Relaxed structures: F-43m GaAs(111)B on R-3m TlBiTe2(0001)

8 cells of GaAs(111)B on 6 of TlBiTe2(0001), with [10-1] along [1-100]; the film is strained by −1.8% and −1.8% in the plane and +0.9% along its normal. The learned potential PET-MAD placed the film on the substrate, for up to three pairs of terminations. DFT then relaxed up to 6 Å on each side of the interface, with the rest of the substrate held and the rest of the film rigid, and the same atoms of each slab alone.

The interface (56 As, 18 Bi, 56 Ga, 36 Te and 18 Tl atoms), relaxed in r2SCAN+rVV10:
184
Lattice="-6.7973 -3.9244 0 6.7973 -11.7732 0 0 0 60.48" pbc="T T F"
Tl 2.26 -11.785 7.585
Tl -0.006 -7.86 7.585
Tl -2.272 -3.936 7.585
Te -0.019 -13.088 9.449
Te -2.285 -9.164 9.449
Te -4.55 -5.24 9.449
Te 2.277 -9.154 9.46
Te 0.011 -5.229 9.46
Te -2.254 -1.305 9.46
Bi -0.027 -10.482 11.151
Bi -2.292 -6.558 11.151
Bi -4.558 -2.633 11.151
Bi 4.517 -10.478 11.328
Bi 2.251 -6.553 11.328
Bi -0.015 -2.629 11.328
Te 2.266 -11.773 13.023
Te 0 -7.849 13.023
Te 4.532 -7.849 13.023
Te -2.266 -3.924 13.023
Te 2.266 -3.924 13.023
Te 0 0 13.023
Tl 0 -13.081 15.155
Tl -2.266 -9.157 15.155
Tl 2.266 -9.157 15.155
Tl -4.532 -5.232 15.155
Tl 0 -5.232 15.155
Tl -2.266 -1.308 15.155
Te 0 -10.465 17.287
Te 4.532 -10.465 17.287
Te -2.266 -6.541 17.287
Te 2.266 -6.541 17.287
Te -4.532 -2.616 17.287
Te 0 -2.616 17.287
Bi 2.266 -11.773 19.056
Bi 0 -7.849 19.056
Bi 4.532 -7.849 19.056
Bi -2.266 -3.924 19.056
Bi 2.266 -3.924 19.056
Bi 0 0 19.056
Te 0 -13.081 20.826
Te -2.266 -9.157 20.826
Te 2.266 -9.157 20.826
Te -4.532 -5.232 20.826
Te 0 -5.232 20.826
Te -2.266 -1.308 20.826
Tl 0 -10.465 22.958
Tl 4.532 -10.465 22.958
Tl -2.266 -6.541 22.958
Tl 2.266 -6.541 22.958
Tl -4.532 -2.616 22.958
Tl 0 -2.616 22.958
Te -2.232 -11.799 25.019
Te 0.04 -7.793 25.082
Te 2.233 -3.882 25.07
Te -0.036 -0.071 25.131
Te 2.332 -11.818 25.166
Te -2.23 -3.846 25.212
Bi 0.058 -13.082 26.736
Bi -2.313 -9.15 26.759
Bi -4.467 -5.213 26.873
Bi 4.401 -13.116 27.015
Bi 2.276 -9.033 26.988
Bi 0.069 -5.344 26.984
Te -0.027 -10.46 28.4
Te -2.254 -6.654 28.592
Te 2.17 -14.406 28.664
Te 2.351 -6.51 28.682
Te 0.206 -2.642 28.841
Te 4.349 -10.403 28.875
Tl -2.35 -4.082 30.549
Tl 0.101 -8.116 30.595
Tl 0.099 -12.6 30.731
Ga 1.046 -2.6 31.39
Ga 3.532 -10.344 31.45
As -1.124 -6.427 32.748
As -1.087 -10.377 32.788
As 2.273 -4.39 32.828
As 2.385 -12.241 32.892
As 2.367 -8.496 32.901
As -4.551 -4.663 32.865
As 5.588 -10.343 32.999
As -0.966 -2.547 33.029
Ga 1.192 -14.361 33.633
Ga -2.168 -8.388 33.718
Ga 1.099 -6.382 33.674
Ga -2.189 -4.569 33.824
Ga 4.622 -12.379 33.894
Ga 1.1 -10.359 33.877
Ga 4.596 -8.296 33.911
Ga 1.236 -2.611 34.144
As 1.191 -14.305 36.171
As -2.226 -8.416 36.22
As 1.201 -6.461 36.193
As 4.59 -12.358 36.315
As 1.184 -10.384 36.309
As 4.586 -8.412 36.33
As -2.224 -4.489 36.269
As 1.191 -2.532 36.473
Ga 0.055 -12.345 37.13
Ga 3.453 -10.383 37.13
Ga 0.055 -8.421 37.13
Ga -3.344 -6.458 37.13
Ga 3.453 -6.458 37.13
Ga 0.055 -4.496 37.13
Ga -3.344 -2.534 37.13
Ga 0.054 -0.572 37.13
As 0.054 -12.345 39.577
As 3.453 -10.383 39.577
As 0.054 -8.421 39.577
As -3.345 -6.459 39.577
As 3.453 -6.459 39.577
As 0.054 -4.497 39.577
As -3.345 -2.535 39.577
As 0.054 -0.572 39.577
Ga 2.32 -12.345 40.421
Ga -1.078 -10.383 40.421
Ga 5.719 -10.383 40.421
Ga 2.32 -8.42 40.421
Ga -1.078 -6.458 40.421
Ga -4.477 -4.496 40.421
Ga 2.32 -4.496 40.421
Ga -1.078 -2.534 40.421
As 2.32 -12.345 42.867
As -1.079 -10.383 42.867
As 5.718 -10.383 42.867
As 2.32 -8.421 42.867
As -1.079 -6.459 42.867
As -4.477 -4.497 42.867
As 2.32 -4.497 42.867
As -1.079 -2.534 42.867
Ga 1.187 -14.307 43.711
Ga 4.586 -12.345 43.711
Ga 1.187 -10.383 43.711
Ga -2.211 -8.421 43.711
Ga 4.586 -8.421 43.711
Ga 1.187 -6.458 43.711
Ga -2.211 -4.496 43.711
Ga 1.187 -2.534 43.711
As 1.187 -14.308 46.158
As 4.586 -12.345 46.158
As 1.187 -10.383 46.158
As -2.212 -8.421 46.158
As 4.586 -8.421 46.158
As 1.187 -6.459 46.158
As -2.212 -4.497 46.158
As 1.187 -2.534 46.158
Ga 0.055 -12.345 47.002
Ga 3.453 -10.383 47.002
Ga 0.055 -8.421 47.002
Ga -3.344 -6.458 47.002
Ga 3.453 -6.458 47.002
Ga 0.055 -4.496 47.002
Ga -3.344 -2.534 47.002
Ga 0.054 -0.572 47.002
As 3.46 -10.394 49.433
As 0.05 -8.424 49.433
As -3.337 -6.47 49.433
As 3.46 -6.453 49.433
As -3.337 -2.528 49.433
As 0.05 -0.575 49.433
As 0.056 -12.348 49.456
As 0.056 -4.5 49.456
Ga 2.324 -8.423 50.242
Ga -4.473 -4.498 50.242
Ga 2.332 -12.348 50.328
Ga -1.079 -10.376 50.33
Ga 5.717 -10.395 50.329
Ga -1.08 -6.471 50.329
Ga 2.332 -4.499 50.328
Ga -1.079 -2.527 50.33
As 2.318 -8.426 52.737
As -4.479 -4.501 52.737
As 2.641 -12.355 52.804
As 5.553 -10.67 52.806
As -1.239 -10.111 52.809
As -4.157 -8.431 52.804
As -1.245 -6.745 52.806
As -1.24 -2.262 52.809
Ga 1.094 -14.161 52.894
Ga 1.101 -10.543 52.893
Ga 4.762 -8.429 52.896
Ga 1.094 -6.312 52.894
Ga -2.035 -4.504 52.896
Ga 1.101 -2.695 52.893

The strained slab of F-43m GaAs(111)B alone (56 As and 56 Ga atoms), relaxed in r2SCAN+rVV10:
112
Lattice="-6.7973 -3.9244 0 6.7973 -11.7732 0 0 0 34.56" pbc="T T F"
Ga 3.456 -10.368 6.72
Ga -3.342 -6.442 6.719
As -1.069 -10.383 7.693
As -1.068 -2.535 7.69
As 2.391 -12.241 7.993
As 5.607 -10.384 7.998
As 2.382 -8.511 8
As -1.191 -6.458 7.996
As -4.415 -4.587 8
As 2.39 -4.39 7.991
Ga 1.192 -14.297 8.498
Ga 1.191 -6.448 8.497
Ga 4.678 -12.491 8.872
Ga 1.032 -10.381 8.873
Ga -2.12 -8.565 8.871
Ga 4.676 -8.276 8.874
Ga -2.121 -4.351 8.874
Ga 1.031 -2.532 8.873
As 1.195 -14.304 11.096
As 1.195 -6.455 11.096
As 4.597 -12.347 11.29
As 1.192 -10.381 11.293
As -2.2 -8.423 11.29
As 4.597 -8.415 11.293
As -2.2 -4.491 11.293
As 1.192 -2.533 11.293
Ga 0.064 -12.344 12.088
Ga 3.462 -10.381 12.088
Ga 0.064 -8.419 12.088
Ga -3.335 -6.457 12.088
Ga 3.462 -6.457 12.088
Ga 0.064 -4.495 12.088
Ga -3.335 -2.532 12.088
Ga 0.064 -0.57 12.088
As 0.063 -12.344 14.534
As 3.462 -10.382 14.534
As 0.063 -8.42 14.534
As -3.335 -6.457 14.534
As 3.462 -6.457 14.534
As 0.063 -4.495 14.534
As -3.335 -2.533 14.534
As 0.063 -0.571 14.534
Ga 2.33 -12.344 15.378
Ga -1.069 -10.381 15.378
Ga 5.728 -10.381 15.378
Ga 2.33 -8.419 15.378
Ga -1.069 -6.457 15.378
Ga -4.468 -4.495 15.378
Ga 2.329 -4.495 15.378
Ga -1.069 -2.533 15.378
As 2.329 -12.344 17.825
As -1.07 -10.382 17.825
As 5.728 -10.382 17.825
As 2.329 -8.42 17.825
As -1.069 -6.457 17.825
As -4.468 -4.495 17.825
As 2.329 -4.495 17.825
As -1.07 -2.533 17.825
Ga 1.197 -14.306 18.669
Ga 4.595 -12.343 18.669
Ga 1.197 -10.381 18.669
Ga -2.202 -8.419 18.669
Ga 4.595 -8.419 18.669
Ga 1.197 -6.457 18.669
Ga -2.202 -4.495 18.669
Ga 1.197 -2.533 18.669
As 1.196 -14.306 21.115
As 4.595 -12.344 21.115
As 1.196 -10.382 21.115
As -2.202 -8.42 21.115
As 4.595 -8.42 21.115
As 1.196 -6.457 21.115
As -2.202 -4.495 21.115
As 1.196 -2.533 21.115
Ga 0.064 -12.344 21.959
Ga 3.462 -10.381 21.959
Ga 0.064 -8.419 21.959
Ga -3.335 -6.457 21.959
Ga 3.462 -6.457 21.959
Ga 0.064 -4.495 21.959
Ga -3.335 -2.532 21.959
Ga 0.064 -0.57 21.959
As 0.065 -12.347 24.414
As 3.469 -10.393 24.391
As 0.059 -8.422 24.39
As -3.328 -6.468 24.391
As 3.47 -6.451 24.39
As 0.065 -4.498 24.414
As -3.328 -2.527 24.39
As 0.059 -0.573 24.39
Ga 2.333 -8.421 25.199
Ga -4.464 -4.497 25.199
Ga 2.341 -12.346 25.286
Ga -1.07 -10.374 25.288
Ga 5.727 -10.394 25.287
Ga -1.071 -6.47 25.287
Ga 2.341 -4.498 25.286
Ga -1.07 -2.525 25.288
As 2.328 -8.424 27.695
As -4.47 -4.5 27.695
As 2.65 -12.354 27.762
As 5.562 -10.668 27.764
As -1.23 -10.11 27.767
As -4.147 -8.429 27.762
As -1.235 -6.744 27.764
As -1.23 -2.261 27.767
Ga 1.103 -14.16 27.851
Ga 1.11 -10.542 27.851
Ga 4.771 -8.427 27.854
Ga 1.103 -6.311 27.851
Ga -2.026 -4.503 27.854
Ga 1.11 -2.693 27.851

The interface (56 As, 18 Bi, 56 Ga, 36 Te and 18 Tl atoms), relaxed in r2SCAN+rVV10:
184
Lattice="-6.7973 -3.9244 0 6.7973 -11.7732 0 0 0 61.44" pbc="T T F"
Tl 2.26 -11.785 6.777
Tl -0.006 -7.86 6.777
Tl -2.272 -3.936 6.777
Te -0.019 -13.088 8.642
Te -2.285 -9.164 8.642
Te -4.55 -5.24 8.642
Te 2.277 -9.154 8.652
Te 0.011 -5.229 8.652
Te -2.254 -1.305 8.652
Bi -0.027 -10.482 10.343
Bi -2.292 -6.558 10.343
Bi -4.558 -2.633 10.343
Bi 4.517 -10.478 10.52
Bi 2.251 -6.553 10.52
Bi -0.015 -2.629 10.52
Te 2.266 -11.773 12.215
Te 0 -7.849 12.215
Te 4.532 -7.849 12.215
Te -2.266 -3.924 12.215
Te 2.266 -3.924 12.215
Te 0 0 12.215
Tl 0 -13.081 14.347
Tl -2.266 -9.157 14.347
Tl 2.266 -9.157 14.347
Tl -4.532 -5.232 14.347
Tl 0 -5.232 14.347
Tl -2.266 -1.308 14.347
Te 0 -10.465 16.48
Te 4.532 -10.465 16.48
Te -2.266 -6.541 16.48
Te 2.266 -6.541 16.48
Te -4.532 -2.616 16.48
Te 0 -2.616 16.48
Bi 2.266 -11.773 18.249
Bi 0 -7.849 18.249
Bi 4.532 -7.849 18.249
Bi -2.266 -3.924 18.249
Bi 2.266 -3.924 18.249
Bi 0 0 18.249
Te 0 -13.081 20.018
Te -2.266 -9.157 20.018
Te 2.266 -9.157 20.018
Te -4.532 -5.232 20.018
Te 0 -5.232 20.018
Te -2.266 -1.308 20.018
Tl 0 -10.465 22.15
Tl 4.532 -10.465 22.15
Tl -2.266 -6.541 22.15
Tl 2.266 -6.541 22.15
Tl -4.532 -2.616 22.15
Tl 0 -2.616 22.15
Te 2.285 -11.75 24.22
Te 4.516 -7.837 24.237
Te -2.238 -3.924 24.221
Te 2.265 -3.948 24.237
Te -0.007 -7.852 24.257
Te -6.78 -3.92 24.252
Bi 0.009 -13.06 25.939
Bi -2.249 -9.136 25.973
Bi -4.513 -5.256 25.952
Bi 2.272 -9.137 26.147
Bi -2.248 -1.311 26.11
Bi 0.008 -5.239 26.16
Te -4.591 -2.661 27.718
Te -0.043 -10.44 27.811
Te 4.594 -10.442 27.777
Te -2.261 -6.589 27.823
Te 0.045 -2.581 27.784
Te 2.25 -6.549 27.855
Tl 2.308 -11.807 29.552
Tl -2.277 -3.868 29.689
Tl 0.023 -7.859 29.865
As -3.4 -9.737 31.9
As 0.111 -11.757 32.005
As 3.352 -9.86 32.003
As -3.427 -5.947 31.999
As 0.105 -3.943 31.999
As 3.39 -13.639 32.099
Ga -1.352 -13.319 33.091
Ga -1.356 -10.185 33.086
Ga -4.483 -7.888 33.071
Ga 2.746 -7.801 33.087
Ga -1.333 -5.518 33.117
Ga -4.055 -3.933 33.138
Ga -1.303 -2.365 33.135
Ga 2.265 -11.719 33.165
As -1.1 -13.746 35.49
As -1.095 -9.783 35.489
As -4.503 -7.848 35.51
As 2.269 -7.832 35.49
As -1.096 -5.908 35.512
As -4.536 -3.916 35.522
As -1.084 -1.933 35.519
As 2.29 -11.761 35.572
Ga -2.241 -11.763 36.344
Ga -2.238 -3.919 36.349
Ga 1.153 -13.713 36.366
Ga 4.55 -11.761 36.365
Ga 1.161 -9.801 36.361
Ga -2.26 -7.851 36.362
Ga -5.619 -5.905 36.365
Ga 1.17 -5.864 36.362
As 1.162 -13.732 38.806
As -2.237 -11.77 38.806
As 4.56 -11.77 38.806
As 1.162 -9.807 38.806
As -2.237 -7.845 38.806
As -5.636 -5.883 38.806
As 1.162 -5.883 38.806
As -2.237 -3.921 38.806
Ga 0.029 -11.769 39.65
Ga -3.37 -9.807 39.65
Ga 3.428 -9.807 39.65
Ga 0.029 -7.845 39.65
Ga -3.37 -5.882 39.65
Ga -6.768 -3.92 39.65
Ga 0.029 -3.92 39.65
Ga -3.37 -1.958 39.65
As 0.029 -11.77 42.096
As -3.37 -9.807 42.096
As 3.427 -9.807 42.096
As 0.029 -7.845 42.096
As -3.37 -5.883 42.096
As -6.769 -3.921 42.096
As 0.029 -3.921 42.096
As -3.37 -1.959 42.096
Ga -1.104 -13.731 42.94
Ga 2.295 -11.769 42.94
Ga -1.104 -9.807 42.94
Ga -4.502 -7.845 42.94
Ga 2.295 -7.845 42.94
Ga -1.104 -5.882 42.94
Ga -4.502 -3.92 42.94
Ga -1.104 -1.958 42.94
As -1.104 -13.732 45.387
As 2.295 -11.77 45.387
As -1.104 -9.807 45.387
As -4.503 -7.845 45.387
As 2.295 -7.845 45.387
As -1.104 -5.883 45.387
As -4.503 -3.921 45.387
As -1.104 -1.959 45.387
Ga 1.162 -13.731 46.231
Ga -2.237 -11.769 46.231
Ga 4.561 -11.769 46.231
Ga 1.162 -9.807 46.231
Ga -2.237 -7.845 46.231
Ga -5.635 -5.882 46.231
Ga 1.162 -5.882 46.231
Ga -2.237 -3.92 46.231
As 1.162 -13.732 48.678
As -2.237 -11.77 48.678
As 4.56 -11.77 48.678
As 1.162 -9.807 48.678
As -2.237 -7.845 48.678
As -5.636 -5.883 48.678
As 1.162 -5.883 48.678
As -2.237 -3.921 48.678
Ga 0.039 -11.769 49.445
Ga -3.374 -9.799 49.447
Ga 3.423 -9.814 49.446
Ga -3.374 -5.89 49.446
Ga 0.039 -3.92 49.445
Ga -3.374 -1.95 49.447
Ga 0.029 -7.845 49.75
Ga -6.768 -3.92 49.75
As -0.018 -11.774 51.858
As -3.345 -9.853 51.862
As 3.448 -9.773 51.86
As -3.349 -5.849 51.86
As -0.018 -3.925 51.858
As -3.345 -2.004 51.862
Ga 2.293 -11.777 52.16
Ga -4.504 -7.852 52.16
As 0.023 -7.848 52.501
As -6.774 -3.924 52.501
Ga 2.528 -7.851 53.05
Ga -4.269 -3.926 53.05
Ga -1.226 -13.527 53.05
Ga -1.222 -10.017 53.056
Ga -1.226 -5.678 53.05
Ga -1.222 -2.169 53.056
As -2.24 -11.776 54.641
As -2.24 -3.928 54.641

The strained slab of F-43m GaAs(111)B alone (56 As and 56 Ga atoms), relaxed in r2SCAN+rVV10:
112
Lattice="-6.7973 -3.9244 0 6.7973 -11.7732 0 0 0 35.84" pbc="T T F"
As 3.385 -13.656 6.637
As 0.117 -11.758 6.633
As 3.376 -9.876 6.632
As -3.413 -9.732 6.637
As -3.421 -5.952 6.632
As 0.117 -3.909 6.633
Ga -1.35 -13.303 7.73
Ga -1.348 -10.223 7.739
Ga 2.78 -7.841 7.739
Ga -1.35 -5.454 7.73
Ga -4.017 -3.917 7.739
Ga -1.348 -2.374 7.739
Ga 2.295 -11.767 7.752
Ga -4.502 -7.842 7.752
As -1.084 -13.759 10.123
As -1.082 -9.767 10.129
As 2.254 -7.841 10.13
As -1.084 -5.91 10.123
As -4.543 -3.917 10.13
As -1.082 -1.918 10.129
As 2.296 -11.765 10.17
As -4.501 -7.841 10.17
Ga 1.171 -13.709 10.989
Ga -2.236 -11.763 10.954
Ga 4.542 -11.762 10.989
Ga 1.173 -9.821 10.989
Ga -2.255 -7.838 10.989
Ga -5.624 -5.897 10.989
Ga 1.171 -5.86 10.989
Ga -2.236 -3.915 10.954
As 1.166 -13.727 13.426
As -2.233 -11.764 13.426
As 4.565 -11.764 13.426
As 1.166 -9.802 13.426
As -2.233 -7.84 13.426
As -5.631 -5.878 13.426
As 1.166 -5.878 13.426
As -2.233 -3.916 13.426
Ga 0.034 -11.764 14.27
Ga -3.365 -9.802 14.27
Ga 3.432 -9.802 14.27
Ga 0.034 -7.839 14.27
Ga -3.365 -5.877 14.27
Ga -6.764 -3.915 14.27
Ga 0.034 -3.915 14.27
Ga -3.365 -1.953 14.27
As 0.033 -11.764 16.716
As -3.366 -9.802 16.716
As 3.432 -9.802 16.716
As 0.033 -7.84 16.716
As -3.366 -5.878 16.716
As -6.764 -3.916 16.716
As 0.033 -3.916 16.716
As -3.366 -1.953 16.716
Ga -1.099 -13.726 17.56
Ga 2.299 -11.764 17.56
Ga -1.099 -9.802 17.56
Ga -4.498 -7.839 17.56
Ga 2.299 -7.839 17.56
Ga -1.099 -5.877 17.56
Ga -4.498 -3.915 17.56
Ga -1.099 -1.953 17.56
As -1.1 -13.727 20.007
As 2.299 -11.764 20.007
As -1.1 -9.802 20.007
As -4.498 -7.84 20.007
As 2.299 -7.84 20.007
As -1.1 -5.878 20.007
As -4.499 -3.916 20.007
As -1.1 -1.953 20.007
Ga 1.166 -13.726 20.851
Ga -2.232 -11.764 20.851
Ga 4.565 -11.764 20.851
Ga 1.166 -9.802 20.851
Ga -2.232 -7.839 20.851
Ga -5.631 -5.877 20.851
Ga 1.166 -5.877 20.851
Ga -2.232 -3.915 20.851
As 1.166 -13.727 23.297
As -2.233 -11.764 23.297
As 4.565 -11.764 23.297
As 1.166 -9.802 23.297
As -2.233 -7.84 23.297
As -5.631 -5.878 23.297
As 1.166 -5.878 23.297
As -2.233 -3.916 23.297
Ga 0.044 -11.764 24.064
Ga -3.37 -9.794 24.067
Ga 3.428 -9.809 24.065
Ga -3.37 -5.885 24.065
Ga 0.044 -3.915 24.064
Ga -3.37 -1.945 24.067
Ga 0.033 -7.84 24.369
Ga -6.764 -3.915 24.369
As -0.014 -11.769 26.478
As -3.341 -9.848 26.482
As 3.452 -9.768 26.48
As -3.345 -5.844 26.48
As -0.014 -3.92 26.478
As -3.341 -1.999 26.482
Ga 2.297 -11.771 26.78
Ga -4.5 -7.847 26.78
As 0.027 -7.843 27.12
As -6.77 -3.919 27.12
Ga -1.221 -13.521 27.67
Ga -1.218 -10.012 27.676
Ga 2.532 -7.845 27.669
Ga -1.221 -5.673 27.67
Ga -4.265 -3.921 27.669
Ga -1.218 -2.163 27.676
As -2.236 -11.771 29.261
As -2.236 -3.922 29.261
